Relaxed structures: amorphous La57Ti28Al15 oxide

A learned potential made each cell by melting and quenching, and DFT then relaxed it at 0 K.

A cell of the glass, with its volume free (Al6La22O64Ti11), relaxed in r2SCAN+rVV10:
103
Lattice="11.4021 0 0 0 11.4021 0 0 0 11.4021" pbc="T T T"
O 3.175 10.91 0.041
O 10.281 1.305 0.124
O 6.658 6.893 0.074
O 4.076 7.729 0.188
O 9.579 5.395 0.25
O 3.192 2.642 0.455
O 0.484 3.663 0.644
La 1.263 1.211 0.749
La 7.002 4.456 0.826
La 2.039 8.759 0.783
O 4.856 5.357 1.223
Ti 8.885 1.526 1.345
Al 10.577 4.484 1.413
O 0.505 10.46 1.43
La 4.757 1.102 1.46
La 2.634 4.711 1.522
Ti 7.273 10.394 1.528
O 1.279 6.675 1.652
La 9.031 7.276 1.721
O 9.213 10.931 1.663
O 5.457 10.199 1.761
O 7.101 0.837 1.878
O 9.309 3.311 1.878
La 5.392 7.765 2.211
O 7.646 8.895 2.583
O 6.167 3.048 2.724
O 2.864 0.881 2.822
O 10.684 5.338 2.929
O 0.273 1.78 2.983
O 7.317 6.171 2.961
O 3.113 8.68 2.972
Al 0.344 6.743 3.138
O 10.769 8.21 3.159
O 8.949 1.324 3.485
La 10.753 10.763 3.468
O 2.616 3.563 3.618
Ti 7.139 1.813 3.76
Ti 1.749 1.917 4.056
O 4.286 6.44 4.111
La 10.071 3.269 4.305
Al 2.956 7.533 4.301
O 5.877 0.626 4.365
La 6.001 4.814 4.388
La 3.473 10.614 4.354
O 1.464 6.59 4.49
O 1.306 0.095 4.877
O 5.802 9.268 4.886
O 7.604 3.071 4.986
La 7.856 8.083 5.178
O 0.748 2.865 5.433
O 10.032 6.636 5.514
O 9.721 9.587 5.618
Al 6.185 10.825 5.622
O 2.813 8.634 5.675
La 2.624 4.497 5.845
O 3.172 1.868 5.915
O 7.613 5.859 6.288
La 0.371 8.053 6.277
O 10.017 1.088 6.383
O 4.845 4.623 6.421
O 7.61 11.218 6.52
O 9.786 4.071 6.607
O 4.717 11.007 6.577
Ti 9.323 5.814 6.933
Ti 9.335 10.832 6.926
Al 4.293 1.237 7.099
La 1.119 1.174 7.187
O 6.977 8.448 7.252
Al 9.672 2.501 7.385
La 4.575 8.538 7.369
O 1.928 6.5 7.528
O 0.312 10.144 7.46
O 5.537 2.15 7.927
La 6.583 4.352 7.945
O 10.235 7.255 8.023
O 2.176 3.849 8.203
O 11.046 2.421 8.458
O 8.314 2.587 8.453
O 3.242 0.887 8.552
O 9.066 10.642 8.732
O 2.964 9.559 8.909
Ti 1.798 5.436 8.97
O 8.735 5.506 8.979
O 5.301 6.957 9.057
Ti 1.174 9.867 9.065
O 5.51 10.122 9.214
La 7.094 0.744 9.307
La 7.23 8.392 9.56
La 3.903 3.031 9.735
O 0.103 5.409 9.697
Ti 10.052 6.57 9.736
Ti 4 11.004 9.827
O 0.791 11.385 9.904
La 10.004 3.294 10.219
O 5.768 4.434 10.178
O 0.496 8.638 10.189
O 3.098 5.405 10.299
O 5.115 1.037 10.51
Ti 4.901 6.332 10.748
O 9.352 7.948 10.769
La 10.147 10.317 10.966
O 7.593 10.242 11.135
O 7.903 2.291 11.304

A cell of the glass, with its volume free (Al6La22O64Ti11), relaxed in r2SCAN+rVV10:
103
Lattice="11.4602 0 0 0 11.4602 0 0 0 11.4602" pbc="T T T"
La 8.124 3.432 0.168
Ti 9.714 0.428 0.387
O 5.6 2.432 0.424
Al 1.898 3.534 0.798
O 7.408 6.884 0.834
O 1.544 7.663 0.829
O 8.118 1.107 1.12
O 2.336 10.783 1.15
O 4.303 6.949 1.299
La 5.965 0.158 1.379
Ti 6.106 8.188 1.432
Ti 0.992 0.425 1.617
O 0.825 4.667 1.642
O 7.34 9.521 1.648
O 3.484 4.148 1.7
O 1.773 2.04 1.847
O 4.737 9.577 1.822
O 10.52 0.526 2.038
Ti 5.104 3.23 1.964
O 9.636 3.505 2.106
O 10.405 6.31 2.248
O 6.652 4.052 2.388
La 2.269 6.28 2.624
La 8.048 5.931 2.797
Ti 10.81 4.682 2.935
O 4.7 1.818 3.004
O 6.287 7.515 3.197
O 0.889 10.78 3.313
La 3.077 9.922 3.417
La 9.005 1.422 3.529
O 6.912 0.317 3.691
O 0.743 4.801 4.225
La 2.535 3.017 4.271
O 8.918 7.67 4.251
O 1.969 7.982 4.343
La 7.376 9.509 4.259
La 10.982 8.637 4.357
O 9.504 4.632 4.491
O 3.42 5.405 4.486
O 9.518 10.501 4.495
O 0.379 1.867 4.582
Al 0.991 0.257 4.827
O 2.762 0.392 4.935
La 4.995 6.952 5.048
O 4.727 9.679 5.12
La 5.226 0.714 5.42
O 4.399 2.92 5.718
O 9.483 1.315 6.031
O 0.232 10.622 5.986
La 10.852 3.349 6.119
La 1.764 6.1 6.153
La 8.606 6.26 6.209
O 10.968 6.839 6.182
O 6.916 8.064 6.245
O 6.286 5.294 6.257
Ti 9.842 11.017 6.363
O 1.71 3.821 6.59
O 7.811 10.692 6.621
O 6.674 2.162 6.751
Ti 5.63 3.629 6.788
O 3.771 7.12 7.003
La 3.299 9.455 7.181
O 9.551 8.789 7.261
O 9.175 4.512 7.553
Ti 7.612 9.094 7.619
O 4.06 0.264 7.74
O 1.061 8.413 7.783
Ti 11.011 7.564 7.986
O 5.428 9.091 8.237
O 10.163 11.38 8.192
La 8.148 1.197 8.397
O 4.85 4.054 8.403
O 11.105 2.999 8.597
O 0.104 5.747 8.629
La 5.555 6.603 8.61
O 7.764 7.467 8.702
La 2.184 3.55 8.845
Al 10.231 4.521 8.923
O 1.52 1.151 9.122
O 7.506 10.281 9.298
Ti 3.36 0.471 9.356
O 2.567 10.143 9.412
La 0.174 10.276 9.507
O 6.987 2.662 9.685
Al 5.84 9.92 9.723
O 10.68 7.997 9.815
O 3.836 2.215 9.925
Al 0.007 1.909 10.03
Al 5.344 3.151 10.062
O 3.793 6.938 10.057
O 9.666 1.76 10.464
O 9.632 4.91 10.515
O 4.82 11.123 10.482
O 5.504 4.835 10.779
La 8.461 8.343 10.79
O 0.847 3.158 10.891
O 5.897 8.622 10.925
O 2.46 4.903 11.01
La 0.177 6.103 11.214
O 9.72 10.243 11.185
O 0.22 0.516 11.283
Ti 4.052 5.743 11.38
La 3.289 8.959 11.387

A cell of the glass, with its volume free (Al6La22O62Ti10), relaxed in r2SCAN+rVV10:
100
Lattice="11.2513 0 0 0 11.2513 0 0 0 11.2513" pbc="T T T"
O 2.99 1.842 0.155
O 8.925 4.592 0.231
O 5.062 0.069 0.255
La 6.402 5.304 0.275
O 7.732 7.382 0.434
La 1.808 7.021 0.611
O 11.199 3.217 0.72
Ti 6.732 0.994 0.814
La 6.067 8.951 1.011
O 9.669 9.999 1.052
O 2.374 10.453 1.088
O 8.673 1.236 1.15
Al 0.505 10.347 1.164
O 4.394 7.204 1.309
Ti 3.496 0.643 1.569
O 4.523 4.462 1.735
O 0.566 8.641 1.675
La 2.071 3.621 1.806
O 11.158 5.694 1.76
La 9.53 7.759 1.942
O 5.362 1.654 2.199
La 9.209 3.245 2.254
O 7.089 10.96 2.418
Al 4.103 6.008 2.534
Ti 9.277 11.101 2.652
O 0.018 11.181 2.669
O 2.461 1.541 2.751
Al 5.285 3.288 2.845
O 2.387 5.846 2.944
O 6.922 3.92 3.005
O 4.316 10.667 2.981
O 6.697 8.056 3.239
O 0.177 3.597 3.441
Ti 11.063 5.44 3.617
O 9.116 9.601 3.6
Ti 5.794 0.066 3.689
O 9.273 1.333 3.813
O 9.273 5.293 3.792
La 1.538 9.083 3.894
O 4.912 6.141 4.067
O 10.923 7.405 4.051
O 4.087 3.411 4.154
La 0.583 1.472 4.459
Ti 5.408 7.979 4.494
O 3.652 8.537 4.573
O 5.976 1.59 4.864
La 7.105 5.104 5.086
O 5.957 10.029 5.087
O 1.615 10.829 5.349
O 0.532 5.454 5.373
La 2.962 5.309 5.486
Al 4.817 2.711 5.608
La 8.203 8.887 5.691
O 6.356 7.202 5.887
Ti 11.135 7.267 5.962
La 8.134 1.571 6.05
O 1.698 3.251 6.079
O 1.673 7.584 6.193
O 10.559 8.99 6.176
O 10.463 1.675 6.419
O 5.307 4.227 6.37
La 3.625 10.508 6.443
O 3.896 1.71 6.689
O 8.476 3.801 6.705
La 10.776 4.047 6.945
O 8.433 10.758 6.898
O 10.069 6.467 7.205
Al 2.396 2.307 7.338
O 4.076 8.369 7.464
La 10.942 10.819 7.627
O 2.852 5.848 7.915
Ti 2.445 7.818 7.943
O 7.442 8.234 7.984
O 1.482 1.052 8.097
O 1.824 9.558 8.102
O 6.826 1.703 8.293
La 5.587 6.733 8.305
O 4.518 11.146 8.601
La 6.824 10.362 8.711
O 2.734 3.241 8.794
La 8.268 3.204 9.308
La 9.021 7.266 9.342
O 10.63 4.081 9.367
Al 2.964 4.886 9.425
O 7.361 5.525 9.35
O 9.44 9.748 9.426
O 9.732 1.257 9.536
La 4.806 2.088 9.469
O 2.567 7.679 9.815
O 4.663 4.955 9.903
O 5.427 8.694 10.023
La 0.834 2.031 10.143
La 3.36 9.911 10.084
Ti 9.453 11.045 10.666
O 1.814 4.872 10.811
O 10.813 6.713 10.753
O 7.478 10.934 10.859
O 0.219 11.104 10.858
O 6.585 2.612 11.11
Ti 10.712 4.872 11.088

A cell of the glass, with its volume free (Al5La21O61Ti11), relaxed in r2SCAN+rVV10:
98
Lattice="11.276 0 0 0 11.276 0 0 0 11.276" pbc="T T T"
O 1.306 3.531 0.023
O 8.473 4.591 0.213
La 10.647 11.162 0.247
O 8.454 0.581 0.438
O 2.786 5.931 0.429
La 10.306 6.429 0.364
La 3.649 11.01 0.561
O 5.71 1.112 0.728
Al 6.942 5.248 0.803
O 2.333 9.208 0.897
O 6.992 6.981 0.976
O 6.748 9.649 1.143
Ti 1.427 2.151 1.21
Ti 7.256 0.156 1.618
O 11.079 1.758 1.799
La 9.137 3.223 2.05
O 2.932 1.62 2.139
O 10.136 5.228 2.226
Ti 2.612 5.97 2.192
Al 7.214 8.255 2.153
O 11.174 9.835 2.2
O 0.955 7.178 2.272
Al 1.403 8.869 2.328
O 6.753 4.493 2.38
La 5.137 2.669 2.554
O 8.934 7.998 2.604
O 7.316 1.702 2.738
O 4.53 10.483 2.852
O 3.813 4.594 2.979
O 3.765 7.218 2.959
O 8.247 10.626 3.129
O 1.398 4.843 3.185
Ti 9.677 9.506 3.237
O 6.166 8.152 3.578
Ti 4.375 8.88 3.617
O 2.28 9.351 3.776
La 5.774 5.738 4.04
La 10.855 6.155 4.1
O 9.507 3.747 4.443
La 2.955 0.452 4.516
O 4.974 1.645 4.572
O 10.463 0.779 4.678
Ti 2.405 4.301 4.677
O 10.225 8.992 4.859
O 2.094 2.568 4.977
La 7.563 1.137 5.058
O 7.956 6.121 5.179
O 6.655 3.725 5.383
O 4.11 9.092 5.426
O 3.935 4.901 5.621
O 1.344 7.283 5.563
Ti 8.376 4.374 5.713
O 0.951 4.76 5.737
Ti 2.131 8.823 5.804
Ti 10.568 10.796 5.878
La 11.056 2.732 6.144
O 1.189 10.375 6.052
O 8.708 10.645 6.243
La 8.28 8.214 6.546
O 8.692 2.57 6.806
La 4.883 2.693 6.803
O 3.422 0.69 6.867
O 6.341 0.835 7.016
O 9.657 4.96 6.998
La 4.284 6.719 7.195
O 10.841 0.674 7.318
O 6.138 8.291 7.285
O 10.358 7.934 7.568
O 2.767 8.548 7.559
La 4.904 10.284 7.677
La 0.453 6.07 7.771
O 5.231 4.793 8.289
La 8.599 0.613 8.388
La 1.742 0.488 8.524
O 1.377 2.929 8.56
O 2.619 5.905 8.678
O 8.608 9.483 8.687
La 8.593 4.177 9.107
O 7.549 6.303 9.348
Ti 10.347 8.764 9.251
O 4.3 1.96 9.516
O 7.212 2.326 9.453
O 0.046 10.265 9.462
Al 5.885 5.806 9.58
O 4.945 7.3 9.649
O 3.387 10.297 9.639
O 6.284 10.95 9.629
O 10.76 4.813 9.703
O 0.359 7.465 9.839
O 10.237 2.017 9.913
Al 0.229 3.219 9.872
La 3.309 4.22 10.012
Ti 5.897 1.37 10.129
La 2.644 7.992 10.104
La 7.084 8.596 10.202
O 9.48 8.567 10.927
O 5.635 4.772 10.995
O 1.567 0.852 11.203

A cell of the glass, with its volume free (Al6La22O62Ti10), relaxed in r2SCAN+rVV10:
100
Lattice="11.1742 0 0 0 11.1742 0 0 0 11.1742" pbc="T T T"
O 1.481 3.235 0
La 6.179 9.675 0.016
O 10.514 7.39 0.097
O 9.425 10.297 0.182
O 1.75 6.078 0.308
La 4.062 6.775 0.304
La 8.424 5.484 0.616
Al 10.981 3.24 0.658
O 2.172 8.652 0.656
O 5.759 0.711 0.846
O 9.693 1.998 0.768
O 4.351 3.898 0.956
Al 0.864 7.517 1.066
Ti 9.195 8.635 1.108
O 6.19 5.882 1.364
La 10.955 0.117 1.748
O 4.88 8.553 1.723
O 10.495 4.61 1.796
O 7.246 3.503 1.876
O 10.885 8.841 2.035
O 3.391 0.345 2.232
La 2.018 4.66 2.153
O 7.729 9.612 2.172
O 0.633 2.362 2.251
O 8.657 7.198 2.329
Al 5.061 0.984 2.416
Ti 5.609 4.331 2.365
O 1.341 6.953 2.719
O 4.071 5.638 2.853
La 2.794 9.247 3.008
O 4.702 2.57 3.234
La 9.384 3.051 3.213
La 6.359 7.444 3.17
O 6.351 0.467 3.535
O 9.179 0.601 3.581
Ti 7.833 10.545 3.716
La 2.149 1.796 3.935
La 10.512 7.097 3.884
O 0.909 10.94 3.918
O 6.202 5.028 4.099
O 8.987 5.192 4.388
O 2.059 4.351 4.524
O 4.204 7.953 4.589
O 9.353 9.425 4.73
O 6.601 9.301 4.819
O 3.974 10.658 4.886
O 7.806 2.888 5.047
O 11.059 2.919 5.14
Al 10.979 10.17 5.091
La 4.035 5.537 5.241
La 5.702 1.925 5.333
O 0.725 8.689 5.335
Ti 7.641 4.812 5.454
Ti 4.785 9.301 5.661
O 0.13 5.984 5.812
O 3.061 2.062 5.965
Ti 0.822 4.373 5.986
O 7.281 6.583 6.168
La 9.441 1.886 6.486
O 7.553 0.28 6.597
O 5.488 4.104 6.574
La 8.119 8.686 6.578
O 10.913 11.163 6.577
O 3.416 9.212 7.029
La 2.291 0.063 7.106
O 8.262 4.24 7.233
O 2.242 4.955 7.158
La 1.451 7.599 7.209
O 4.535 6.923 7.324
O 4.964 0.933 7.42
O 5.929 9.371 7.482
O 10.97 3.842 7.715
La 3.756 3.08 7.93
Ti 6.357 11.129 7.919
La 6.378 5.667 8.327
Ti 4.357 8.283 8.513
O 9.434 8.888 8.522
Ti 9.462 4.013 8.697
O 1.153 9.617 8.698
O 2.183 1.564 8.761
O 0.02 6.688 8.779
O 9.123 2.173 8.88
O 8.656 5.929 9.221
La 10.519 10.923 9.34
O 2.827 7.737 9.385
La 1.374 4.883 9.546
Ti 9.714 7.392 9.544
O 7.126 11.167 9.549
O 4.246 4.999 9.596
O 5.581 7.701 9.78
O 4.857 2.295 9.876
O 3.868 10.101 9.932
Al 2.194 9.432 10.191
O 6.861 4.112 10.268
O 10.252 4.195 10.398
Al 5.129 3.848 10.577
O 8.137 7.923 10.938
O 1.16 10.92 10.932
La 3.085 1.212 10.968
La 7.558 1.903 10.95

A cell of the glass, with its volume free (Al5La21O61Ti11), relaxed in r2SCAN+rVV10:
98
Lattice="11.2243 0 0 0 11.2243 0 0 0 11.2243" pbc="T T T"
O 7.494 1.911 0.048
La 6.159 6.697 0.238
Ti 9.578 10.335 0.165
O 0.023 11.026 0.23
La 2.621 5.569 0.316
La 5.235 2.606 0.533
Al 9.62 6.776 0.478
O 2.89 10.466 0.76
O 8.518 4.152 1.446
O 8.348 10.801 1.409
O 10.919 6.216 1.505
O 8.187 6.829 1.482
O 2.173 7.655 1.456
Al 6.569 11.121 1.482
O 1.262 2.002 1.898
La 10.772 3.806 2.017
O 4.556 6.126 2.049
O 5.934 1.26 2.4
O 4.007 3.408 2.411
La 4.008 8.877 2.439
O 6.232 9.643 2.411
O 10.854 9.29 2.553
Al 2.428 2.846 2.885
Ti 8.052 5.383 2.928
La 8.481 8.845 3.048
O 1.817 4.558 3.081
La 0.474 0.032 3.209
Ti 3.553 5.402 3.421
La 0.63 7.287 3.423
O 7.248 3.983 3.82
O 9.597 5.076 3.793
O 7.295 6.788 3.82
O 10.083 2.42 4.033
O 2.999 7.045 4.108
O 2.558 10.365 4.054
O 2.495 1.9 4.339
La 5.499 2.515 4.251
O 8.595 10.704 4.529
O 9.808 7.661 4.665
O 4.455 4.706 4.786
O 4.853 8.758 4.792
Ti 8.749 3.307 4.98
Al 3.08 0.419 5.251
O 7.673 1.884 5.361
La 5.78 6.607 5.518
O 11.115 0.247 5.61
O 4.8 0.734 5.592
O 0.223 5.542 5.623
Ti 3.073 8.619 5.615
Ti 9.299 0.647 5.742
Ti 9.749 6.166 5.654
La 6.435 10.28 5.699
O 1.263 8.456 5.83
O 8.388 4.881 6.082
La 1.036 3.112 6.21
O 9.835 2.535 6.635
O 3.231 10.206 6.61
O 2.548 1.317 6.819
O 6.892 8.345 6.825
O 3.529 7.394 6.879
O 8.518 11.073 7.183
O 2.256 4.527 7.414
O 9.737 6.784 7.403
La 1.141 6.716 7.546
La 1.037 10.562 7.534
O 5.807 5.685 7.622
Ti 4.107 0.667 7.807
O 5.183 2.069 8.206
O 5.46 10.591 8.156
O 10.901 4.277 8.445
La 7.933 5.37 8.388
La 8.892 8.784 8.369
La 4.206 4.268 8.507
O 0.259 1.457 8.562
Ti 10.095 2.656 8.584
La 5.024 8.051 8.612
O 0.035 8.908 8.631
O 8.227 3.003 8.879
La 7.098 0.858 9.106
O 3.187 0.538 9.401
O 7.256 7.428 9.541
O 2.932 9.179 9.479
O 8.808 10.689 9.837
O 0.978 6.411 9.935
O 4.236 6.158 10.008
Al 11.132 4.998 10.06
O 9.489 5.54 10.434
O 10.072 2.734 10.571
O 3.391 3.301 10.594
O 6.66 4.419 10.596
Ti 3.996 10.293 10.615
La 1.423 1.781 10.69
Ti 8.298 3.429 10.938
La 1.117 8.771 10.941
O 5.6 0.166 11.146
O 4.956 8.767 11.128
O 0.851 4.076 11.218
O 9.795 8.472 11.154
